Relaxed structures from a DFT study of Al(CH3)F adsorbed on Al/Co-terminated CoAl(110)

They can include metastable forms and reference structures, such as a clean host or a free molecule. Learned potentials proposed many of the starting structures, and made any amorphous part.

A slab (Al33CCo32FH3), relaxed in rev-vdW-DF2 with the first 32 atoms held:
70
Lattice="9.8332 0 0 -3.2777 9.2708 0 0 0 25" pbc="T T F"
Al 0 0 6
Co 2.458 0 6
Al 4.917 0 6
Co 7.375 0 6
Co -0.819 2.318 6
Al 1.639 2.318 6
Co 4.097 2.318 6
Al 6.555 2.318 6
Al -1.639 4.635 6
Co 0.819 4.635 6
Al 3.278 4.635 6
Co 5.736 4.635 6
Co -2.458 6.953 6
Al 0 6.953 6
Co 2.458 6.953 6
Al 4.917 6.953 6
Co 0.819 1.159 8.007
Al 3.278 1.159 8.007
Co 5.736 1.159 8.007
Al 8.194 1.159 8.007
Al 0 3.477 8.007
Co 2.458 3.477 8.007
Al 4.917 3.477 8.007
Co 7.375 3.477 8.007
Co -0.819 5.794 8.007
Al 1.639 5.794 8.007
Co 4.097 5.794 8.007
Al 6.555 5.794 8.007
Al -1.639 8.112 8.007
Co 0.819 8.112 8.007
Al 3.278 8.112 8.007
Co 5.736 8.112 8.007
Co 2.453 0.006 10.001
Al 9.831 0.001 10.022
Co -0.811 2.318 9.997
Al 1.642 2.319 10.023
Co 4.106 2.328 10.022
Al 6.562 2.313 10.023
Al -1.639 4.64 9.998
Co 0.817 4.636 9.988
Al 3.28 4.634 10.019
Co 5.73 4.624 10.022
Al 4.916 6.95 10.023
Al -0.009 6.959 10.014
Co 2.457 6.955 9.988
Co 7.368 6.956 10.001
Al 1.634 9.27 9.998
Co 4.099 9.263 9.997
Co 5.733 1.105 11.916
Co 0.817 1.164 11.947
Co 7.425 3.498 11.916
Co -0.846 5.787 11.928
Co 0.818 8.14 11.927
Co 5.73 8.112 11.947
Co 2.475 3.511 11.964
Co 4.072 5.768 11.963
Al 8.185 1.165 12.129
Al 1.598 5.823 12.071
Al -1.637 8.111 12.139
Al 3.267 1.186 12.153
Al 0.039 3.489 12.166
Al 6.527 5.796 12.153
Al 3.279 8.072 12.165
Al 5.005 3.414 12.299
Al 3.309 4.614 14.022
F 4.785 3.569 14.23
H 1.723 5.779 15.675
C 2.601 5.122 15.768
H 2.301 4.23 16.34
H 3.365 5.657 16.356

A slab (Al33CCo32FH3), relaxed in rev-vdW-DF2 with the first 32 atoms held:
70
Lattice="9.8332 0 0 -3.2777 9.2708 0 0 0 25" pbc="T T F"
Al 0 0 6
Co 2.458 0 6
Al 4.917 0 6
Co 7.375 0 6
Co -0.819 2.318 6
Al 1.639 2.318 6
Co 4.097 2.318 6
Al 6.555 2.318 6
Al -1.639 4.635 6
Co 0.819 4.635 6
Al 3.278 4.635 6
Co 5.736 4.635 6
Co -2.458 6.953 6
Al 0 6.953 6
Co 2.458 6.953 6
Al 4.917 6.953 6
Co 0.819 1.159 8.007
Al 3.278 1.159 8.007
Co 5.736 1.159 8.007
Al 8.194 1.159 8.007
Al 0 3.477 8.007
Co 2.458 3.477 8.007
Al 4.917 3.477 8.007
Co 7.375 3.477 8.007
Co -0.819 5.794 8.007
Al 1.639 5.794 8.007
Co 4.097 5.794 8.007
Al 6.555 5.794 8.007
Al -1.639 8.112 8.007
Co 0.819 8.112 8.007
Al 3.278 8.112 8.007
Co 5.736 8.112 8.007
Al 4.915 0.001 10.022
Co 7.37 0.005 10.001
Co -0.81 2.327 10.022
Al 1.645 2.313 10.023
Co 4.106 2.318 9.997
Al 6.559 2.319 10.023
Al -1.637 4.634 10.019
Co 0.814 4.624 10.022
Al 3.278 4.64 9.998
Co 5.734 4.636 9.988
Al 0 6.95 10.023
Co -2.46 6.955 9.988
Co 2.452 6.956 10.001
Al 4.908 6.959 10.014
Co -0.817 9.263 9.997
Al 6.551 9.269 9.998
Co 0.817 1.105 11.916
Co 5.734 1.165 11.947
Co 2.508 3.497 11.916
Co 4.071 5.787 11.928
Co 0.814 8.112 11.947
Co 5.734 8.139 11.928
Co 7.392 3.51 11.964
Co -0.845 5.768 11.963
Al 3.27 1.165 12.129
Al 6.516 5.822 12.071
Al 3.279 8.111 12.139
Al 8.184 1.185 12.153
Al 4.956 3.489 12.165
Al 1.611 5.795 12.153
Al -1.637 8.071 12.165
Al 0.088 3.414 12.299
Al -1.603 4.616 14.022
F -0.131 3.568 14.232
H 6.656 5.798 15.677
C 7.518 5.121 15.768
H 7.193 4.228 16.326
H -1.543 5.629 16.368

A slab (Al33CCo32FH3), relaxed in rev-vdW-DF2 with the first 32 atoms held:
70
Lattice="9.8332 0 0 -3.2777 9.2708 0 0 0 25" pbc="T T F"
Al 0 0 6
Co 2.458 0 6
Al 4.917 0 6
Co 7.375 0 6
Co -0.819 2.318 6
Al 1.639 2.318 6
Co 4.097 2.318 6
Al 6.555 2.318 6
Al -1.639 4.635 6
Co 0.819 4.635 6
Al 3.278 4.635 6
Co 5.736 4.635 6
Co -2.458 6.953 6
Al 0 6.953 6
Co 2.458 6.953 6
Al 4.917 6.953 6
Co 0.819 1.159 8.007
Al 3.278 1.159 8.007
Co 5.736 1.159 8.007
Al 8.194 1.159 8.007
Al 0 3.477 8.007
Co 2.458 3.477 8.007
Al 4.917 3.477 8.007
Co 7.375 3.477 8.007
Co -0.819 5.794 8.007
Al 1.639 5.794 8.007
Co 4.097 5.794 8.007
Al 6.555 5.794 8.007
Al -1.639 8.112 8.007
Co 0.819 8.112 8.007
Al 3.278 8.112 8.007
Co 5.736 8.112 8.007
Co 7.373 0.007 9.991
Al 1.634 2.322 10.018
Co 4.104 2.319 9.991
Al 6.558 2.321 10.026
Co 9.013 2.316 9.999
Co 0.813 4.64 9.992
Al 3.276 4.635 10.009
Co 5.735 4.634 9.999
Al 8.192 4.632 10.014
Co -2.452 6.948 9.992
Al 4.923 6.95 10.018
Al 0.002 6.956 10.047
Co 2.449 6.959 10.008
Al -3.278 9.27 10.009
Co -0.811 9.264 10.008
Al 1.633 9.263 10.03
Co 0.805 1.143 11.938
Co 2.457 3.503 11.931
Co 7.382 3.486 11.946
Co -0.839 5.767 11.945
Co 4.087 5.775 11.938
Co 5.762 8.119 11.931
Co 5.715 1.129 11.981
Co 0.832 8.129 12.038
Al 3.252 1.216 12.071
Al 0.006 3.46 12.142
Al 1.631 5.785 12.12
Al 6.538 5.794 12.142
Al -1.644 8.101 12.119
Al 3.34 8.106 12.07
Al 8.172 1.155 12.152
Al 4.921 3.454 12.153
Al 5.273 0.496 14.161
F 0.979 8.356 14.307
H 6.445 2.059 15.827
C 5.785 1.185 15.916
H 6.31 0.41 16.499
H 4.894 1.48 16.493

A slab (Al33CCo32FH3), relaxed in rev-vdW-DF2 with the first 32 atoms held:
70
Lattice="9.8332 0 0 -3.2777 9.2708 0 0 0 25" pbc="T T F"
Al 0 0 6
Co 2.458 0 6
Al 4.917 0 6
Co 7.375 0 6
Co -0.819 2.318 6
Al 1.639 2.318 6
Co 4.097 2.318 6
Al 6.555 2.318 6
Al -1.639 4.635 6
Co 0.819 4.635 6
Al 3.278 4.635 6
Co 5.736 4.635 6
Co -2.458 6.953 6
Al 0 6.953 6
Co 2.458 6.953 6
Al 4.917 6.953 6
Co 0.819 1.159 8.007
Al 3.278 1.159 8.007
Co 5.736 1.159 8.007
Al 8.194 1.159 8.007
Al 0 3.477 8.007
Co 2.458 3.477 8.007
Al 4.917 3.477 8.007
Co 7.375 3.477 8.007
Co -0.819 5.794 8.007
Al 1.639 5.794 8.007
Co 4.097 5.794 8.007
Al 6.555 5.794 8.007
Al -1.639 8.112 8.007
Co 0.819 8.112 8.007
Al 3.278 8.112 8.007
Co 5.736 8.112 8.007
Al 4.915 0.001 10.022
Co 7.37 0.005 10.001
Co -0.811 2.327 10.022
Al 1.645 2.313 10.023
Co 4.105 2.318 9.997
Al 6.559 2.319 10.023
Al -1.636 4.634 10.019
Co 0.813 4.624 10.022
Al 3.278 4.64 9.998
Co 5.734 4.636 9.988
Al 0 6.949 10.023
Co -2.46 6.955 9.988
Co 2.451 6.956 10.001
Al 4.908 6.959 10.014
Co -0.817 9.263 9.997
Al 6.551 9.269 9.998
Co 0.817 1.105 11.916
Co 5.734 1.165 11.947
Co 2.508 3.497 11.916
Co 4.071 5.787 11.928
Co 0.813 8.112 11.947
Co 5.734 8.139 11.928
Co 7.391 3.509 11.963
Co -0.845 5.767 11.964
Al 3.27 1.164 12.129
Al 6.515 5.823 12.071
Al 3.279 8.111 12.139
Al 8.184 1.185 12.153
Al 4.955 3.489 12.165
Al 1.611 5.795 12.153
Al -1.637 8.071 12.165
Al 0.088 3.414 12.3
Al -1.61 4.608 14.022
F -0.133 3.57 14.234
H 6.613 5.748 15.671
C 7.504 5.11 15.766
H 7.22 4.213 16.34
H -1.576 5.66 16.353

A slab (Al33CCo32FH3), relaxed in rev-vdW-DF2 with the first 32 atoms held:
70
Lattice="9.8332 0 0 -3.2777 9.2708 0 0 0 25" pbc="T T F"
Al 0 0 6
Co 2.458 0 6
Al 4.917 0 6
Co 7.375 0 6
Co -0.819 2.318 6
Al 1.639 2.318 6
Co 4.097 2.318 6
Al 6.555 2.318 6
Al -1.639 4.635 6
Co 0.819 4.635 6
Al 3.278 4.635 6
Co 5.736 4.635 6
Co -2.458 6.953 6
Al 0 6.953 6
Co 2.458 6.953 6
Al 4.917 6.953 6
Co 0.819 1.159 8.007
Al 3.278 1.159 8.007
Co 5.736 1.159 8.007
Al 8.194 1.159 8.007
Al 0 3.477 8.007
Co 2.458 3.477 8.007
Al 4.917 3.477 8.007
Co 7.375 3.477 8.007
Co -0.819 5.794 8.007
Al 1.639 5.794 8.007
Co 4.097 5.794 8.007
Al 6.555 5.794 8.007
Al -1.639 8.112 8.007
Co 0.819 8.112 8.007
Al 3.278 8.112 8.007
Co 5.736 8.112 8.007
Co 2.452 0.004 9.993
Co 7.379 -0.001 9.999
Co -0.812 2.313 9.993
Al 1.647 2.329 10.05
Co 4.082 2.329 10.009
Al 6.561 2.316 10.008
Co 0.836 4.625 10.01
Co 5.727 4.638 9.99
Al 8.186 4.64 10.012
Co 2.465 6.945 9.99
Co -2.46 6.956 9.999
Al -0.003 6.958 10.008
Al 4.92 6.957 10.02
Al 1.647 9.264 10.012
Al 6.552 9.265 10.018
Al 3.274 4.629 10.051
Co 5.76 1.161 11.929
Co 7.357 3.476 11.931
Co -0.825 5.817 11.93
Co 4.111 5.812 11.941
Co 0.826 8.094 11.931
Co 0.828 1.169 11.97
Co 5.74 8.116 11.952
Al 3.322 1.108 12.052
Al -0.061 3.5 12.053
Al 4.946 3.461 12.082
Al 1.616 5.815 12.084
Al 6.565 5.798 12.142
Al 3.279 8.122 12.143
Al 8.213 1.169 12.166
Co 2.47 3.491 12.192
Al -1.635 8.132 12.167
Al 1.503 2.123 13.937
H 3.382 4.749 14.21
C 2.748 3.859 14.333
H 3.363 3.177 14.952
H 1.909 4.215 14.961
F 1.218 1.727 15.53
